Relaxed structures from a DFT study of MoOCl4 adsorbed on fluorinated α-Al2O3(0001), with 15.3 bridging F per nm²

They can include metastable forms and reference structures, such as a clean host or a free molecule. Learned potentials proposed many of the starting structures, and made any amorphous part.

A slab (Al42Cl4F42MoO43), relaxed in r2SCAN+rVV10 with the first 28 atoms held:
132
Lattice="12.5758 0 0 -6.2879 10.891 0 0 0 27" pbc="T T F"
F 10.91 0.639 5
F 1.387 1.123 5.001
F 3.873 1.349 5.001
F 6.419 2.195 5.001
F 9.472 2.679 5
F -0.618 2.905 5
F 1.928 3.751 5
F 4.981 4.235 5
F 7.466 4.461 5
F -2.563 5.307 5
F 0.489 5.791 5
F 2.975 6.017 5
F 5.521 6.863 5
F -4.002 7.347 5
F -1.516 7.573 5
F 1.03 8.419 5.001
F 4.082 8.903 5
F 6.568 9.129 5
F -3.462 9.975 5
F -0.409 10.459 5
F 2.077 10.684 5
Al 5.391 1.038 5.824
Al 0.899 2.593 5.824
Al 8.984 4.149 5.824
Al 4.492 5.705 5.824
Al 0.001 7.261 5.824
Al -4.49 8.817 5.824
Al 3.594 10.373 5.824
Al 2.696 0.519 6.153
Al 10.78 2.075 6.152
Al 6.289 3.631 6.153
Al 1.797 5.186 6.152
Al -2.694 6.742 6.152
Al 5.391 8.298 6.152
Al 0.899 9.854 6.153
O 4.28 0.076 7.066
O 6.778 0.556 7.066
O 9.605 0.924 7.066
O -0.212 1.632 7.066
O 2.287 2.112 7.066
O 5.113 2.48 7.066
O 7.873 3.188 7.066
O 10.371 3.668 7.066
O 0.622 4.036 7.066
O 3.381 4.744 7.066
O 5.88 5.224 7.066
O 8.707 5.592 7.066
O -1.11 6.3 7.066
O 1.389 6.779 7.066
O 4.215 7.147 7.066
O 6.975 7.855 7.065
O -3.102 8.335 7.066
O -0.276 8.703 7.066
O 2.483 9.412 7.066
O 4.982 9.892 7.066
O -4.767 10.259 7.066
Al 0.001 0.001 7.881
Al 8.085 1.556 7.882
Al 3.594 3.112 7.881
Al -0.897 4.668 7.881
Al 7.187 6.223 7.881
Al 2.695 7.78 7.881
Al -1.795 9.336 7.882
Al 5.391 1.037 8.426
Al 0.899 2.593 8.426
Al 8.984 4.149 8.426
Al 4.492 5.704 8.425
Al 0.001 7.26 8.426
Al -4.489 8.816 8.425
Al 3.593 10.374 8.425
O 8.361 0.113 9.242
O 11.189 0.482 9.242
O 1.112 0.961 9.242
O 3.87 1.668 9.242
O 6.697 2.038 9.242
O 9.197 2.517 9.243
O -0.621 3.224 9.243
O 2.206 3.594 9.242
O 4.705 4.072 9.241
O 7.463 4.78 9.241
O -2.284 5.15 9.241
O 0.215 5.629 9.242
O 2.972 6.336 9.242
O 5.8 6.706 9.239
O 8.298 7.186 9.244
O -1.519 7.892 9.242
O 1.307 8.261 9.242
O 3.806 8.74 9.239
O 6.566 9.448 9.239
O -3.183 9.817 9.242
O -0.684 10.296 9.242
Al 5.39 8.299 10.148
Al 2.696 0.518 10.162
Al 10.78 2.074 10.165
Al 6.288 3.63 10.163
Al 1.798 5.186 10.164
Al -2.692 6.742 10.163
Al 0.899 9.854 10.163
Al 0.001 0 10.477
Al 8.085 1.556 10.478
Al 3.594 3.111 10.476
Al -0.897 4.667 10.477
Al 7.189 6.221 10.478
Al 2.695 7.779 10.477
Al -1.796 9.335 10.478
F 7.056 0.401 11.311
F 9.6 1.242 11.312
F -0.485 1.467 11.313
F 2.564 1.956 11.31
F 5.108 2.798 11.311
F 7.599 3.026 11.311
F -1.926 3.513 11.311
F 0.618 4.354 11.311
F 3.108 4.579 11.31
F 6.154 5.069 11.307
F 8.706 5.904 11.304
F -1.382 6.136 11.31
F 1.67 6.624 11.314
F 4.217 7.463 11.302
F 6.693 7.69 11.314
F -2.826 8.179 11.311
F -0.281 9.021 11.311
F 2.211 9.25 11.308
F 5.256 9.732 11.303
F -4.771 10.576 11.307
F -2.282 10.803 11.311
Cl 4.286 5.815 14.156
Cl 7.388 6.304 14.265
Cl 3.771 8.919 14.25
Cl 6.88 9.407 14.269
Mo 5.569 7.602 14.78
O 5.542 7.571 16.43

A slab (Al42Cl4F42MoO43), relaxed in r2SCAN+rVV10 with the first 28 atoms held:
132
Lattice="12.5758 0 0 -6.2879 10.891 0 0 0 27" pbc="T T F"
F 10.91 0.639 5
F 1.387 1.123 5.001
F 3.873 1.349 5.001
F 6.419 2.195 5.001
F 9.472 2.679 5
F -0.618 2.905 5
F 1.928 3.751 5
F 4.981 4.235 5
F 7.466 4.461 5
F -2.563 5.307 5
F 0.489 5.791 5
F 2.975 6.017 5
F 5.521 6.863 5
F -4.002 7.347 5
F -1.516 7.573 5
F 1.03 8.419 5.001
F 4.082 8.903 5
F 6.568 9.129 5
F -3.462 9.975 5
F -0.409 10.459 5
F 2.077 10.684 5
Al 5.391 1.038 5.824
Al 0.899 2.593 5.824
Al 8.984 4.149 5.824
Al 4.492 5.705 5.824
Al 0.001 7.261 5.824
Al -4.49 8.817 5.824
Al 3.594 10.373 5.824
Al 2.696 0.519 6.153
Al 10.78 2.075 6.152
Al 6.289 3.631 6.153
Al 1.797 5.186 6.152
Al -2.694 6.742 6.152
Al 5.39 8.298 6.152
Al 0.899 9.854 6.152
O 4.28 0.076 7.065
O 6.778 0.556 7.065
O 9.605 0.924 7.065
O -0.211 1.632 7.065
O 2.287 2.112 7.066
O 5.113 2.48 7.066
O 7.873 3.188 7.066
O 10.371 3.667 7.066
O 0.622 4.036 7.065
O 3.382 4.744 7.065
O 5.88 5.224 7.066
O 8.706 5.592 7.065
O -1.11 6.3 7.065
O 1.388 6.779 7.065
O 4.215 7.147 7.065
O 6.975 7.856 7.065
O -3.103 8.335 7.065
O -0.276 8.703 7.065
O 2.483 9.412 7.065
O 4.982 9.891 7.065
O -4.768 10.259 7.066
Al 0.001 0 7.88
Al 8.085 1.556 7.88
Al 3.594 3.112 7.881
Al -0.897 4.668 7.88
Al 7.187 6.224 7.881
Al 2.696 7.779 7.88
Al -1.796 9.336 7.88
Al 5.391 1.038 8.425
Al 0.9 2.594 8.425
Al 8.983 4.149 8.426
Al 4.492 5.705 8.425
Al 0.001 7.261 8.425
Al -4.49 8.817 8.425
Al 3.594 10.372 8.424
O 8.362 0.113 9.24
O 11.189 0.483 9.239
O 1.113 0.961 9.241
O 3.871 1.669 9.241
O 6.698 2.04 9.24
O 9.197 2.516 9.242
O -0.62 3.225 9.239
O 2.206 3.594 9.242
O 4.706 4.073 9.242
O 7.464 4.78 9.242
O -2.285 5.151 9.24
O 0.214 5.629 9.241
O 2.971 6.336 9.24
O 5.8 6.706 9.24
O 8.299 7.185 9.241
O -1.52 7.891 9.241
O 1.307 8.261 9.241
O 3.807 8.74 9.24
O 6.565 9.448 9.241
O -3.183 9.818 9.24
O -0.684 10.295 9.239
Al 2.697 0.519 10.161
Al 10.781 2.075 10.156
Al 6.289 3.631 10.164
Al 1.797 5.187 10.163
Al -2.694 6.742 10.163
Al 5.39 8.297 10.159
Al 0.898 9.853 10.159
Al 0.003 0 10.475
Al 8.084 1.555 10.476
Al 3.594 3.112 10.477
Al -0.898 4.668 10.475
Al 7.187 6.225 10.477
Al 2.695 7.78 10.476
Al -1.795 9.335 10.476
F 7.046 0.402 11.299
F 9.602 1.232 11.309
F -0.487 1.47 11.307
F 2.565 1.956 11.31
F 5.109 2.798 11.311
F 7.601 3.022 11.312
F -1.931 3.513 11.302
F 0.616 4.354 11.31
F 3.108 4.58 11.311
F 6.159 5.069 11.311
F 8.701 5.911 11.31
F -1.384 6.136 11.31
F 1.667 6.625 11.311
F 4.213 7.46 11.302
F 6.7 7.696 11.309
F -2.825 8.181 11.31
F -0.28 9.02 11.309
F 2.211 9.252 11.308
F 5.251 9.74 11.304
F -4.769 10.573 11.305
F -2.28 10.804 11.309
Cl 8.178 0.341 14.309
Cl 3.906 8.821 14.259
Cl -6.259 10.843 14.265
Cl 10.586 2.361 14.36
Mo 10.394 0.134 14.845
O 10.409 0.094 16.495

A slab (Al42Cl4F42MoO43), relaxed in r2SCAN+rVV10 with the first 28 atoms held:
132
Lattice="12.5758 0 0 -6.2879 10.891 0 0 0 27" pbc="T T F"
F 10.91 0.639 5
F 1.387 1.123 5.001
F 3.873 1.349 5.001
F 6.419 2.195 5.001
F 9.472 2.679 5
F -0.618 2.905 5
F 1.928 3.751 5
F 4.981 4.235 5
F 7.466 4.461 5
F -2.563 5.307 5
F 0.489 5.791 5
F 2.975 6.017 5
F 5.521 6.863 5
F -4.002 7.347 5
F -1.516 7.573 5
F 1.03 8.419 5.001
F 4.082 8.903 5
F 6.568 9.129 5
F -3.462 9.975 5
F -0.409 10.459 5
F 2.077 10.684 5
Al 5.391 1.038 5.824
Al 0.899 2.593 5.824
Al 8.984 4.149 5.824
Al 4.492 5.705 5.824
Al 0.001 7.261 5.824
Al -4.49 8.817 5.824
Al 3.594 10.373 5.824
Al 2.696 0.519 6.154
Al 10.78 2.075 6.153
Al 6.289 3.631 6.153
Al 1.797 5.186 6.153
Al -2.694 6.742 6.153
Al 5.391 8.298 6.152
Al 0.899 9.854 6.153
O 4.28 0.076 7.066
O 6.778 0.556 7.066
O 9.605 0.924 7.066
O -0.212 1.632 7.066
O 2.287 2.112 7.067
O 5.113 2.48 7.066
O 7.873 3.188 7.066
O 10.372 3.668 7.066
O 0.622 4.036 7.066
O 3.382 4.744 7.066
O 5.88 5.224 7.066
O 8.707 5.592 7.066
O -1.11 6.3 7.066
O 1.389 6.78 7.066
O 4.215 7.148 7.066
O 6.975 7.856 7.066
O -3.103 8.336 7.066
O -0.276 8.704 7.066
O 2.483 9.412 7.066
O 4.982 9.891 7.066
O -4.768 10.259 7.066
Al 0.001 0 7.881
Al 8.085 1.556 7.881
Al 3.594 3.112 7.883
Al -0.897 4.668 7.881
Al 7.187 6.224 7.881
Al 2.696 7.779 7.88
Al -1.796 9.335 7.882
Al 5.39 1.038 8.427
Al 0.9 2.593 8.426
Al 8.984 4.149 8.426
Al 4.493 5.705 8.426
Al 0.001 7.262 8.426
Al -4.491 8.816 8.426
Al 3.594 10.372 8.426
O 8.362 0.113 9.242
O 11.188 0.482 9.241
O 1.112 0.961 9.242
O 3.87 1.669 9.243
O 6.698 2.038 9.241
O 9.198 2.517 9.242
O -0.621 3.224 9.242
O 2.207 3.594 9.242
O 4.706 4.073 9.242
O 7.464 4.78 9.242
O -2.285 5.15 9.243
O 0.214 5.629 9.24
O 2.972 6.337 9.24
O 5.799 6.706 9.242
O 8.299 7.184 9.242
O -1.519 7.892 9.243
O 1.308 8.263 9.241
O 3.808 8.74 9.242
O 6.565 9.447 9.243
O -3.184 9.818 9.243
O -0.684 10.297 9.242
Al 2.695 0.519 10.163
Al 10.78 2.074 10.162
Al 6.29 3.63 10.162
Al 1.798 5.188 10.159
Al -2.693 6.742 10.164
Al 5.39 8.297 10.164
Al 0.899 9.854 10.163
Al 8.085 1.556 10.476
Al 3.596 3.112 10.48
Al -0.897 4.667 10.477
Al 7.187 6.223 10.477
Al 2.696 7.781 10.475
Al -1.796 9.336 10.477
Al -6.287 10.889 10.476
F 7.056 0.402 11.311
F 9.6 1.242 11.311
F -0.488 1.466 11.308
F 2.562 1.957 11.309
F 5.114 2.795 11.305
F 7.601 3.025 11.31
F -1.924 3.511 11.313
F 0.62 4.354 11.307
F 3.108 4.584 11.31
F 6.159 5.068 11.311
F 8.702 5.91 11.312
F -1.382 6.136 11.312
F 1.663 6.627 11.304
F 4.209 7.465 11.311
F 6.7 7.691 11.312
F -2.824 8.18 11.312
F -0.281 9.023 11.312
F 2.209 9.248 11.311
F 5.26 9.735 11.311
F -4.774 10.579 11.313
F -2.283 10.804 11.312
O 3.592 3.117 13.822
Cl 0.529 2.538 14.106
Cl 1.596 5.476 14.353
Mo 2.445 3.443 14.967
Cl 2.513 1.628 16.36
Cl 3.597 4.566 16.595
